Relaxed surfaces of AuLaO2 (R-3m)

Miller indices refer to the conventional cell with roughly a = 3.9 Å, c = 17.9 Å. A slab's termination, or an adsorbate's site, needn't be the most stable one. Unless it was free, the lattice is the bulk crystal's, which may come from another functional.

A (01-12) slab (5 Au, 5 La and 10 O atoms), relaxed in r2SCAN:
20
Lattice="3.8817 0 0 0 6.353 0 0 0 29.6341" pbc="T T F"
O 0 2.06 8.002
La 1.941 0.944 8.621
Au 0 3.941 8.65
O 0 5.86 9.223
O 1.941 0.885 10.974
La 0 5.885 11.641
Au 1.941 2.757 11.683
O 1.941 4.625 12.389
O 0 6.091 14.091
Au 0 1.61 14.817
La 1.941 4.786 14.817
O 0 3.481 15.543
O 1.941 4.947 17.245
Au 1.941 0.462 17.952
La 0 3.688 17.993
O 1.941 2.335 18.66
O 0 3.712 20.411
La 1.941 2.276 21.013
Au 0 5.631 20.984
O 0 1.159 21.632
